Relaxed crystal structures

Ag2C6H3O4SBr·H2O (P21/c), relaxed in r2SCAN+rVV10:
{"group": "P2_1/c", "cell": {"a": 9.559, "b": 10.936, "c": 9.271, "beta": 102.21}, "sites": [["Ag", "4e", 0.0666, 0.1373, 0.4508], ["Ag", "4e", 0.2558, 0.6135, 0.891], ["H", "4e", 0.0052, 0.6958, 0.3659], ["H", "4e", 0.1336, 0.6623, 0.6243], ["H", "4e", 0.3721, 0.0339, 0.0322], ["H", "4e", 0.4596, 0.7213, 0.3721], ["H", "4e", 0.459, 0.1512, 0.6204], ["C", "4e", 0.0207, 0.6393, 0.5917], ["C", "4e", 0.0447, 0.0811, 0.8035], ["C", "4e", 0.0522, 0.1606, 0.0534], ["C", "4e", 0.1883, 0.0433, 0.8541], ["C", "4e", 0.1946, 0.123, 0.0961], ["C", "4e", 0.2623, 0.0642, 0.9983], ["O", "4e", 0.0266, 0.5627, 0.8327], ["O", "4e", 0.1952, 0.6344, 0.1672], ["O", "4e", 0.2971, 0.061, 0.6203], ["O", "4e", 0.4194, 0.5667, 0.3236], ["O", "4e", 0.4675, 0.6967, 0.916], ["S", "4e", 0.2819, 0.5299, 0.234], ["Br", "4e", 0.297, 0.1512, 0.2929]]}

AgH7C5O2 (P21/c), relaxed in r2SCAN+rVV10:
{"group": "P2_1/c", "cell": {"a": 10.051, "b": 8.807, "c": 5.892, "beta": 91.57}, "sites": [["Ag", "4e", 0.0691, 0.1231, 0.4109], ["H", "4e", 0.1577, 0.659, 0.7484], ["H", "4e", 0.2819, 0.6414, 0.1062], ["H", "4e", 0.3265, 0.2475, 0.0626], ["H", "4e", 0.388, 0.4968, 1.0056], ["H", "4e", 0.4076, 0.6874, 0.9179], ["H", "4e", 0.417, 0.1121, 0.911], ["H", "4e", 0.4362, 0.1218, 0.2099], ["C", "4e", 0.1539, 0.0141, 0.894], ["C", "4e", 0.2394, 0.5784, 0.7621], ["C", "4e", 0.253, 0.0201, 0.0886], ["C", "4e", 0.3341, 0.6001, 0.9589], ["C", "4e", 0.3645, 0.1313, 0.0685], ["O", "4e", 0.0867, 0.6049, 0.3638], ["O", "4e", 0.149, 0.1307, 0.7656]]}

Ag2H3C6O4SCl (P21/c), relaxed in r2SCAN+rVV10:
{"group": "P2_1/c", "cell": {"a": 11.687, "b": 11.706, "c": 5.98, "beta": 92.59}, "sites": [["Ag", "4e", 0.0299, 0.1398, 0.2843], ["Ag", "4e", 0.1469, 0.6495, 0.6175], ["H", "4e", 0.3108, 0.7294, 0.9182], ["H", "4e", 0.3065, 0.1892, 0.5259], ["H", "4e", 0.4364, 0.6058, 0.6983], ["C", "4e", 0.2304, 0.5914, 0.0892], ["C", "4e", 0.2336, 0.0289, 0.6176], ["C", "4e", 0.3054, 0.637, 0.9323], ["C", "4e", 0.3073, 0.098, 0.5005], ["C", "4e", 0.3773, 0.0492, 0.3469], ["C", "4e", 0.3782, 0.5681, 0.8134], ["O", "4e", 0.0216, 0.076, 0.6953], ["O", "4e", 0.1526, 0.0468, 0.0195], ["O", "4e", 0.1646, 0.6586, 0.2035], ["O", "4e", 0.1672, 0.2184, 0.7912], ["S", "4e", 0.1386, 0.0973, 0.7943], ["Cl", "4e", 0.4616, 0.1377, 0.1887]]}

AgHC2O2 (P21/c), relaxed in r2SCAN+rVV10:
{"group": "P2_1/c", "cell": {"a": 5.207, "b": 9.065, "c": 11.188, "beta": 103.1}, "sites": [["Ag", "4e", 0.015, 0.1718, 0.4932], ["Ag", "4e", 0.426, 0.1316, 0.1096], ["H", "4e", 0.0238, 0.6864, 0.3004], ["H", "4e", 0.3888, 0.1973, 0.3496], ["C", "4e", 0.0121, 0.0455, 0.8561], ["C", "4e", 0.0988, 0.0881, 0.2155], ["C", "4e", 0.326, 0.0924, 0.3047], ["C", "4e", 0.4863, 0.5375, 0.8605], ["O", "4e", 0.1386, 0.6528, 0.6386], ["O", "4e", 0.2518, 0.0379, 0.9129], ["O", "4e", 0.2682, 0.0302, 0.6337], ["O", "4e", 0.3732, 0.6403, 0.904]]}

AgHC2O2 (P21/c), relaxed in r2SCAN+rVV10:
{"group": "P2_1/c", "cell": {"a": 5.185, "b": 8.64, "c": 6.119, "beta": 112.02}, "sites": [["Ag", "4e", 0.1106, 0.1338, 0.6194], ["O", "4e", 0.2739, 0.1296, 0.3341], ["O", "4e", 0.1912, 0.8855, 0.1981], ["C", "4e", 0.3057, 0.0153, 0.2149], ["C", "4e", 0.4959, 0.0459, 0.088], ["H", "4e", 0.6121, 0.1536, 0.1303]]}

Ag(C6H6)(ClO4) (Cmcm), relaxed in r2SCAN+rVV10:
{"group": "Cmcm", "cell": {"a": 7.779, "b": 7.714, "c": 11.773}, "sites": [["Ag", "4c", 0, 0.0291, 0.25], ["H", "8e", 0.319, 0, 0], ["H", "16h", 0.1602, 0.2139, 0.6164], ["C", "8e", 0.1798, 0, 0], ["C", "16h", 0.0904, 0.1169, 0.5682], ["O", "8f", 0, 0.3329, 0.15], ["O", "8g", 0.1515, 0.5533, 0.25], ["Cl", "4c", 0, 0.4439, 0.25]]}

AgH2As3O9 (P-1), relaxed in r2SCAN+rVV10:
{"group": "P-1", "cell": {"a": 7.16, "b": 7.607, "c": 7.836, "alpha": 111.29, "beta": 106.63, "gamma": 105.6}, "sites": [["Ag", "2i", 0.2068, 0.1692, 0.4585], ["H", "2i", 0.1375, 0.8088, 0.889], ["H", "2i", 0.3672, 0.6256, 0.5762], ["As", "2i", 0.1282, 0.6491, 0.3376], ["As", "2i", 0.3135, 0.1645, 0.0435], ["As", "2i", 0.3452, 0.5664, 0.0264], ["O", "2i", 0.0995, 0.855, 0.4661], ["O", "2i", 0.1061, 0.5599, 0.8554], ["O", "2i", 0.1086, 0.9244, 0.8771], ["O", "2i", 0.1819, 0.3138, -0.0025], ["O", "2i", 0.2149, 0.5257, 0.4662], ["O", "2i", 0.3105, 0.7182, 0.2435], ["O", "2i", 0.4079, 0.2099, 0.2802], ["O", "2i", 0.4119, 0.4354, 0.8187], ["O", "2i", 0.494, 0.8198, 0.0487]]}
